Relaxed surfaces of CrNi6Zn (P4/mmm)

Miller indices refer to the conventional cell with roughly a = 3.5 Å, c = 7.0 Å. A slab's termination, or an adsorbate's site, needn't be the most stable one. Unless it was free, the lattice is the bulk crystal's, which may come from another functional.

A (001) slab (2 Cr, 12 Ni and 2 Zn atoms, net moment 1.3 μB), relaxed in r2SCAN with the first 8 atoms held:
16
Lattice="3.5292 0 0 0 3.5292 0 0 0 26.5574" pbc="T T F"
Ni 1.765 0 10.623
Ni 0 1.765 10.623
Zn 0 0 12.394
Ni 1.765 1.765 12.394
Ni 1.765 0 14.164
Ni 0 1.765 14.164
Cr 0 0 15.905
Ni 1.765 1.765 15.905
Ni 1.765 0 7.192
Ni 0 1.765 7.192
Cr 0 0 8.85
Ni 1.765 1.765 8.867
Ni 1.765 0 17.644
Ni 0 1.765 17.644
Ni 1.765 1.765 19.288
Zn 0 0 19.479

A (112) slab (6 Cr, 36 Ni and 6 Zn atoms, net moment 1.9 μB), relaxed in r2SCAN:
48
Lattice="4.9911 0 0 0 8.6166 0 0 0 24.468" pbc="T T F"
Zn 0 2.833 6.987
Cr 2.496 7.131 7.093
Ni 1.242 0.691 7.211
Ni 3.749 0.691 7.211
Ni 2.496 2.834 7.216
Ni 1.234 4.985 7.184
Ni 3.757 4.985 7.184
Ni 0 7.149 7.174
Cr 0 5.723 9.146
Ni 0 1.431 9.175
Zn 2.496 1.399 9.222
Ni 1.235 3.557 9.176
Ni 3.756 3.557 9.176
Ni 2.496 5.706 9.19
Ni 1.244 7.86 9.18
Ni 3.747 7.86 9.18
Ni 1.247 2.138 11.238
Ni 3.744 2.138 11.238
Ni 0 4.285 11.197
Cr 2.496 4.269 11.213
Ni 1.247 6.417 11.202
Ni 3.745 6.417 11.202
Zn 0 8.591 11.213
Ni 2.496 8.576 11.23
Ni 1.248 4.976 13.23
Ni 3.743 4.976 13.23
Ni 0 7.155 13.238
Ni 1.249 0.697 13.266
Ni 3.742 0.697 13.266
Cr 0 2.846 13.255
Ni 2.496 2.829 13.271
Zn 2.496 7.14 13.255
Zn 0 5.716 15.246
Ni 0 1.408 15.278
Cr 2.496 1.392 15.322
Ni 1.261 3.557 15.292
Ni 3.73 3.557 15.292
Ni 2.496 5.684 15.293
Ni 1.251 7.872 15.288
Ni 3.74 7.872 15.288
Ni 1.262 2.129 17.284
Ni 3.729 2.129 17.284
Ni 0 4.281 17.252
Ni 1.253 6.424 17.257
Ni 3.738 6.424 17.257
Ni 2.496 8.582 17.294
Cr 0 8.6 17.375
Zn 2.496 4.282 17.481

A (100) slab (3 Cr, 18 Ni and 3 Zn atoms, net moment 1.9 μB), relaxed in r2SCAN with the first 8 atoms held:
24
Lattice="3.5292 0 0 0 7.0239 0 0 0 23.1031" pbc="T T F"
Cr 0 0 10.669
Ni 1.765 1.742 10.669
Zn 0 3.512 10.669
Ni 1.765 5.282 10.669
Ni 1.765 0 12.434
Ni 0 1.742 12.434
Ni 1.765 3.512 12.434
Ni 0 5.282 12.434
Zn 0 3.512 7.035
Cr 0 0 7.068
Ni 1.765 1.804 7.268
Ni 1.765 5.22 7.268
Ni 1.765 0 8.885
Ni 0 1.758 8.904
Ni 1.765 3.512 8.92
Ni 0 5.266 8.904
Ni 1.765 1.75 14.214
Zn 0 3.512 14.168
Ni 1.765 5.274 14.214
Cr 0 0 14.257
Ni 1.765 0 15.915
Ni 0 1.784 15.894
Ni 1.765 3.512 15.895
Ni 0 5.24 15.894

A (213) slab (8 Cr, 48 Ni and 8 Zn atoms, net moment 3.9 μB), relaxed in r2SCAN with the first 24 atoms held:
64
Lattice="7.8916 0 0 -1.5783 8.4708 0 0 0 24.7337" pbc="T T F"
Ni 3.157 7.179 10.412
Ni 5.524 1.058 10.731
Cr 4.735 5.293 10.731
Ni 6.313 3.408 11.05
Ni 5.524 7.62 11.066
Zn 0 1.499 11.385
Ni -0.789 5.735 11.385
Ni 0.789 3.849 11.704
Ni 0 8.061 11.721
Ni 2.367 1.94 12.04
Cr 1.578 6.176 12.04
Ni 3.946 0.031 12.375
Ni 3.157 4.291 12.359
Zn 4.735 2.381 12.694
Ni 3.946 6.617 12.694
Ni 6.313 0.472 13.029
Ni 5.524 4.732 13.013
Ni 7.102 2.823 13.348
Cr 6.313 7.058 13.348
Ni 0.789 0.913 13.684
Ni 0 5.173 13.668
Zn 1.578 3.264 14.003
Ni 0.789 7.499 14.003
Ni 2.367 5.614 14.322
Ni -0.741 4.997 7.311
Zn -0.003 7.362 7.461
Ni 0.793 3.131 7.57
Ni 1.573 5.469 7.846
Ni 2.372 1.213 7.899
Cr 3.168 3.566 8.066
Ni 2.347 7.779 8.195
Ni 4.722 1.648 8.5
Ni 3.946 5.89 8.483
Zn 4.757 8.234 8.609
Ni 5.519 3.977 8.765
Ni 7.072 2.09 9.095
Ni 6.276 6.335 9.102
Ni 0.743 0.195 9.38
Cr -0.009 4.423 9.417
Ni 1.566 2.521 9.754
Ni 0.765 6.757 9.777
Zn 3.144 0.622 10.118
Ni 2.36 4.856 10.092
Ni 3.95 2.973 10.402
Ni 3.152 1.361 14.334
Ni 3.948 3.733 14.654
Cr 3.139 7.954 14.672
Ni 5.536 1.809 14.986
Ni 4.727 6.03 14.961
Ni 5.54 8.38 15.308
Zn 6.379 4.097 15.374
Ni 0.058 2.237 15.628
Ni -0.746 6.446 15.646
Ni 0.828 4.58 15.933
Cr 1.585 0.337 16.045
Ni 2.387 2.689 16.251
Ni 1.587 6.921 16.27
Ni 3.963 0.785 16.597
Ni 4.663 3.138 16.837
Zn 3.054 5.02 16.784
Ni 3.889 7.358 16.901
Ni 5.412 5.439 17.118
Cr 6.361 1.266 17.303
Ni 6.199 7.661 17.436

A (212) slab (8 Cr, 48 Ni and 8 Zn atoms, net moment 3.6 μB), relaxed in r2SCAN with the first 24 atoms held:
64
Lattice="7.8607 0 0 -1.5845 7.7309 0 0 0 25.089" pbc="T T F"
Ni 5.484 0.318 10.745
Ni 7.04 2.249 10.739
Ni 0.761 4.184 10.745
Ni 2.343 6.119 10.751
Ni 3.135 0.643 11.471
Cr 4.692 2.573 11.465
Ni 6.248 4.503 11.459
Zn -0.031 6.438 11.465
Ni 0.761 0.962 12.185
Ni 2.343 2.897 12.19
Ni 3.899 4.827 12.185
Ni 5.456 6.757 12.179
Ni 6.248 1.281 12.898
Zn -0.031 3.216 12.904
Ni 1.551 5.151 12.91
Cr 3.107 7.081 12.904
Ni 3.899 1.605 13.624
Ni 5.456 3.535 13.618
Ni -0.823 5.47 13.624
Ni 0.759 7.406 13.63
Ni 1.551 1.929 14.35
Cr 3.107 3.859 14.344
Ni 4.663 5.789 14.338
Zn 6.245 7.725 14.344
Zn 3.147 0.651 7.145
Cr 6.3 4.468 7.134
Ni 4.581 2.649 7.296
Ni -0.123 6.568 7.287
Ni 0.775 0.989 7.94
Ni 2.314 2.868 7.943
Ni 3.915 4.848 7.92
Ni 5.464 6.757 7.898
Zn 1.524 5.141 8.421
Cr 6.248 1.293 8.48
Ni -0.005 3.193 8.615
Ni 3.124 7.06 8.584
Ni 3.922 1.588 9.321
Ni 5.497 3.535 9.325
Ni -0.797 5.458 9.313
Ni 0.789 7.395 9.313
Ni 7.827 0 10.025
Ni 3.106 3.88 10.031
Cr 4.687 5.8 10.015
Zn 1.557 1.919 10.07
Ni 2.324 6.11 15.048
Ni 5.474 0.326 15.063
Ni 7.033 2.233 15.077
Ni 0.77 4.172 15.063
Zn 6.244 4.513 15.731
Cr 3.106 0.63 15.785
Ni 4.675 2.566 15.766
Ni -0.046 6.443 15.782
Ni 0.749 0.976 16.502
Ni 2.312 2.886 16.533
Ni 3.894 4.831 16.521
Ni 5.451 6.775 16.508
Ni -0.051 3.212 17.173
Ni 3.116 7.092 17.173
Cr 1.556 5.156 17.269
Zn 6.338 1.219 17.395
Ni 3.95 1.569 17.807
Ni 5.475 3.488 17.79
Ni -0.835 5.462 17.806
Ni 0.772 7.428 17.829

A (113) slab (7 Cr, 42 Ni and 7 Zn atoms, net moment 2.8 μB), relaxed in r2SCAN with the first 20 atoms held:
56
Lattice="4.9911 0 0 2.4956 10.2657 0 0 0 25.795" pbc="T T F"
Ni 2.496 1.166 10.971
Cr 4.991 1.166 10.971
Ni 1.248 3.267 11.388
Ni 3.743 3.267 11.388
Zn 2.496 5.389 11.825
Ni 4.991 5.389 11.825
Ni 3.743 7.51 12.262
Ni 6.239 7.51 12.262
Ni 2.496 9.612 12.679
Cr 4.991 9.612 12.679
Ni 1.248 1.447 13.095
Ni 3.743 1.447 13.095
Ni 2.496 3.569 13.533
Zn 4.991 3.569 13.533
Ni 3.743 5.69 13.97
Ni 6.239 5.69 13.97
Cr 2.496 7.792 14.386
Ni 4.991 7.792 14.386
Ni 3.743 9.893 14.803
Ni 6.239 9.893 14.803
Ni 1.282 2.717 7.245
Ni 3.71 2.717 7.245
Cr 4.991 4.804 7.5
Ni 2.496 4.801 7.588
Ni 3.737 6.902 8.047
Ni 6.245 6.902 8.047
Zn 2.496 9.055 8.246
Ni 4.991 9.006 8.463
Ni 1.252 0.852 8.834
Ni 3.739 0.852 8.834
Cr 2.496 2.959 9.263
Ni 4.991 2.966 9.28
Ni 1.249 5.088 9.695
Ni 3.742 5.088 9.695
Ni 2.496 7.234 10.114
Zn 4.991 7.202 10.145
Ni 3.73 9.328 10.536
Ni 6.253 9.328 10.536
Zn 2.496 1.747 15.223
Ni 4.991 1.733 15.241
Ni 1.249 3.874 15.67
Ni 3.742 3.874 15.67
Ni 2.496 5.985 16.087
Cr 4.991 5.981 16.09
Ni 3.748 8.119 16.494
Ni 6.234 8.119 16.494
Ni 4.991 10.24 16.961
Zn 2.496 10.244 17.075
Ni 1.248 2.096 17.322
Ni 3.743 2.096 17.322
Ni 4.991 4.189 17.766
Cr 2.496 4.175 17.863
Ni 3.77 6.266 18.184
Ni 6.212 6.266 18.184
Ni 2.496 8.257 18.521
Zn 4.991 8.403 18.636

A (213) slab (8 Cr, 48 Ni and 8 Zn atoms, net moment 3.9 μB), relaxed in r2SCAN with the first 24 atoms held:
64
Lattice="7.8916 0 0 -1.5783 8.4708 0 0 0 24.4307" pbc="T T F"
Cr 3.157 3.529 10.412
Ni 2.367 7.764 10.412
Ni 4.735 1.644 10.731
Ni 3.946 5.855 10.747
Ni 5.524 3.97 11.066
Zn 4.735 8.206 11.066
Ni 7.102 2.085 11.385
Ni 6.313 6.296 11.401
Ni 0.789 0.176 11.721
Cr 0 4.411 11.721
Ni 1.578 2.526 12.04
Ni 0.789 6.738 12.056
Zn 3.157 0.617 12.375
Ni 2.367 4.852 12.375
Ni 3.946 2.967 12.694
Ni 3.157 7.179 12.71
Ni 5.524 1.058 13.029
Cr 4.735 5.293 13.029
Ni 6.313 3.408 13.348
Ni 5.524 7.62 13.364
Zn 0 1.499 13.684
Ni -0.789 5.735 13.684
Ni 0.789 3.849 14.003
Ni 0 8.061 14.019
Zn 6.332 5.579 7.196
Ni 7.135 1.313 7.28
Ni 0.041 3.717 7.569
Ni -0.762 7.917 7.59
Cr 1.59 1.806 7.75
Ni 0.786 6.026 7.876
Ni 2.381 4.132 8.182
Ni 1.579 8.355 8.187
Zn 3.193 6.473 8.28
Ni 3.938 2.213 8.473
Ni 5.497 0.334 8.79
Ni 4.709 4.559 8.786
Cr 6.292 2.681 9.05
Ni 5.477 6.898 9.065
Ni -0.016 0.758 9.431
Ni -0.81 4.985 9.455
Ni 0.784 3.093 9.779
Zn -0.013 7.328 9.805
Ni 2.374 1.208 10.086
Ni 1.597 5.438 10.092
Ni 2.354 1.953 14.352
Cr 1.558 6.182 14.355
Ni 3.135 4.269 14.647
Ni 3.949 0.025 14.657
Zn 4.748 2.371 14.928
Ni 3.96 6.612 14.978
Ni 5.57 4.685 15.338
Ni 6.353 0.48 15.357
Ni 7.136 2.811 15.643
Cr 6.317 7.044 15.737
Ni 0.818 0.912 15.949
Ni 0.021 5.142 15.954
Ni 0.816 7.484 16.28
Zn 1.507 3.223 16.47
Ni 3.168 1.34 16.562
Ni 2.333 5.555 16.575
Ni 3.897 3.636 16.835
Cr 3.217 7.899 17.001
Ni 5.497 1.851 17.125
Ni 4.633 5.849 17.145

A (111) slab (5 Cr, 30 Ni and 5 Zn atoms, net moment 1.8 μB), relaxed in r2SCAN with the first 16 atoms held:
40
Lattice="4.9911 0 0 2.4956 7.454 0 0 0 25.445" pbc="T T F"
Ni 3.743 7.006 10.658
Ni 6.239 7.006 10.658
Ni 2.496 4.948 11.25
Cr 4.991 4.948 11.25
Ni 1.248 2.889 11.843
Ni 3.743 2.889 11.843
Zn 2.496 0.803 12.426
Ni 4.991 0.803 12.426
Ni 3.743 6.171 13.009
Ni 6.239 6.171 13.009
Cr 2.496 4.112 13.602
Ni 4.991 4.112 13.602
Ni 1.248 2.053 14.195
Ni 3.743 2.053 14.195
Zn 2.496 7.421 14.778
Ni 4.991 7.421 14.778
Ni 3.754 4.486 7.283
Ni 6.228 4.486 7.283
Zn 2.496 2.39 7.558
Ni 4.991 2.448 7.805
Ni 1.246 0.402 8.338
Ni 3.746 0.402 8.338
Cr 2.496 5.809 8.884
Ni 4.991 5.826 8.865
Ni 1.263 3.711 9.49
Ni 3.728 3.711 9.49
Ni 2.496 1.64 10.053
Zn 4.991 1.63 10.103
Ni 3.757 5.362 15.367
Ni 6.225 5.362 15.367
Ni 2.496 3.271 15.929
Cr 4.991 3.268 15.968
Ni 1.248 1.167 16.537
Ni 3.743 1.167 16.537
Ni 2.496 6.578 17.099
Zn 4.991 6.656 17.307
Ni 3.758 4.532 17.665
Ni 6.225 4.532 17.665
Ni 4.991 2.502 18.157
Cr 2.496 2.434 18.282

A (214) slab (9 Cr, 54 Ni and 9 Zn atoms, net moment 4.3 μB), relaxed in r2SCAN with the first 30 atoms held:
72
Lattice="7.8916 0 0 3.1567 9.4442 0 0 0 24.2769" pbc="T T F"
Ni 3.946 0.026 10.084
Ni 5.524 4.748 10.084
Ni 6.313 7.098 10.094
Zn 6.313 0.553 10.671
Ni 7.102 2.925 10.662
Cr 7.892 5.275 10.671
Ni 8.681 7.626 10.681
Ni 1.578 3.453 11.248
Ni 0.789 1.081 11.258
Ni 2.367 5.803 11.258
Ni 3.157 8.153 11.268
Zn 3.157 1.608 11.845
Ni 3.946 3.98 11.835
Cr 4.735 6.331 11.845
Ni 5.524 8.681 11.855
Ni 5.524 2.136 12.432
Ni 6.313 4.508 12.422
Ni 7.102 6.858 12.432
Ni 7.892 9.208 12.442
Ni 7.102 0.292 13.028
Zn 7.892 2.664 13.019
Ni 8.681 5.035 13.009
Cr 9.47 7.386 13.019
Ni 1.578 0.819 13.615
Ni 2.367 3.191 13.606
Ni 3.157 5.563 13.596
Ni 3.946 7.913 13.606
Zn 4.735 3.719 14.193
Ni 5.524 6.09 14.183
Cr 6.313 8.441 14.193
Cr 1.524 2.164 7.121
Zn 3.154 6.872 7.147
Ni 2.416 4.511 7.293
Ni 3.973 9.198 7.293
Ni 3.133 0.308 7.803
Ni 3.934 2.653 7.759
Ni 4.721 5.032 7.777
Ni 5.508 7.381 7.821
Cr 6.335 3.189 8.226
Zn 7.914 7.899 8.17
Ni 5.49 0.825 8.345
Ni 7.097 5.558 8.356
Ni 7.856 1.35 8.886
Ni 8.659 3.725 8.912
Ni 9.439 6.086 8.905
Ni 10.216 8.432 8.877
Ni 2.353 1.886 9.5
Cr 3.153 4.232 9.48
Ni 3.925 6.585 9.518
Zn 4.72 8.958 9.552
Ni 4.743 2.402 10.068
Ni 3.943 1.348 14.202
Ni 6.329 1.87 14.784
Ni 7.112 4.26 14.775
Ni 7.888 6.583 14.759
Ni 8.69 8.951 14.763
Cr 0.019 0.022 15.404
Ni 0.83 2.38 15.392
Zn 1.646 4.739 15.416
Ni 2.411 7.115 15.384
Ni 2.383 0.565 15.939
Ni 3.191 2.897 15.925
Ni 3.978 5.286 15.92
Ni 4.756 7.659 15.926
Ni 5.536 3.455 16.491
Ni 7.079 8.162 16.492
Cr 4.739 1.07 16.592
Zn 6.224 5.836 16.699
Ni 7.093 1.641 17.018
Ni 7.829 3.995 16.978
Ni 8.608 6.353 16.962
Ni 9.441 8.681 17.015

A (114) slab (8 Cr, 48 Ni and 8 Zn atoms, net moment 3.6 μB), relaxed in r2SCAN:
64
Lattice="4.9911 0 0 0 12.2057 0 0 0 25.7451" pbc="T T F"
Ni 1.286 2.011 7.242
Ni 3.705 2.011 7.242
Cr 0 4.019 7.781
Ni 2.496 4.024 7.865
Zn 0 10.134 7.854
Ni 2.496 10.255 7.984
Ni 1.248 6.014 8.61
Ni 3.743 6.014 8.61
Ni 1.235 12.182 8.56
Ni 3.756 12.182 8.56
Zn 2.496 8.082 9.134
Ni 0 1.972 9.305
Cr 2.496 1.989 9.279
Ni 0 8.069 9.254
Ni 1.247 4.022 10
Ni 3.744 4.022 10
Ni 1.243 10.107 10.017
Ni 3.748 10.107 10.017
Zn 0 6.064 10.736
Ni 2.496 6.086 10.715
Cr 0 12.149 10.713
Ni 2.496 12.162 10.711
Ni 1.252 1.981 11.431
Ni 3.739 1.981 11.431
Ni 1.257 8.103 11.428
Ni 3.735 8.103 11.428
Zn 2.496 4.032 12.149
Ni 0 4.012 12.154
Ni 0 10.12 12.154
Cr 2.496 10.124 12.165
Ni 1.245 6.062 12.885
Ni 3.746 6.062 12.885
Ni 1.25 12.147 12.86
Ni 3.741 12.147 12.86
Zn 0 1.971 13.596
Ni 2.496 1.991 13.591
Cr 0 8.085 13.58
Ni 2.496 8.089 13.591
Ni 1.243 4.022 14.315
Ni 3.748 4.022 14.315
Ni 1.239 10.106 14.317
Ni 3.752 10.106 14.317
Ni 0 6.047 15.034
Cr 2.496 6.06 15.032
Ni 0 12.123 15.03
Zn 2.496 12.144 15.009
Ni 1.249 1.981 15.745
Ni 3.743 1.981 15.745
Ni 1.253 8.101 15.728
Ni 3.738 8.101 15.728
Ni 2.496 4.031 16.44
Cr 0 4.014 16.466
Ni 2.496 10.14 16.491
Zn 0 10.127 16.611
Ni 1.248 12.195 17.135
Ni 3.743 12.195 17.135
Ni 1.261 6.026 17.185
Ni 3.73 6.026 17.185
Ni 0 7.954 17.762
Ni 0 1.979 17.88
Zn 2.496 8.075 17.891
Cr 2.496 1.984 17.965
Ni 1.21 3.992 18.503
Ni 3.781 3.992 18.503

A (102) slab (5 Cr, 30 Ni and 5 Zn atoms, net moment 2.8 μB), relaxed in r2SCAN with the first 16 atoms held:
40
Lattice="3.5292 0 0 0 9.9578 0 0 0 25.5028" pbc="T T F"
Ni 1.765 1.224 10.895
Ni 1.765 3.704 10.884
Ni 1.765 6.183 10.874
Ni 1.765 8.682 10.884
Cr 0 2.453 12.129
Ni 0 4.932 12.119
Zn 0 7.432 12.129
Ni 0 9.931 12.139
Ni 1.765 1.202 13.374
Ni 1.765 3.681 13.364
Ni 1.765 6.181 13.374
Ni 1.765 8.68 13.384
Ni 0 2.43 14.608
Zn 0 4.93 14.618
Ni 0 7.43 14.629
Cr 0 9.909 14.618
Zn 0 2.452 7.129
Cr 0 7.426 7.088
Ni 0 4.921 7.283
Ni 0 9.937 7.256
Ni 1.765 1.231 8.361
Ni 1.765 3.694 8.382
Ni 1.765 6.199 8.384
Ni 1.765 8.695 8.354
Cr 0 4.957 9.622
Ni 0 7.431 9.631
Ni 0 2.477 9.653
Zn 0 9.932 9.667
Ni 1.765 1.191 15.846
Ni 1.765 3.682 15.857
Ni 1.765 6.184 15.877
Ni 1.765 8.666 15.857
Zn 0 2.443 17.149
Ni 0 4.938 17.131
Ni 0 9.9 17.131
Cr 0 7.436 17.157
Ni 1.765 1.173 18.224
Ni 1.765 3.707 18.231
Ni 1.765 6.156 18.259
Ni 1.765 8.65 18.264
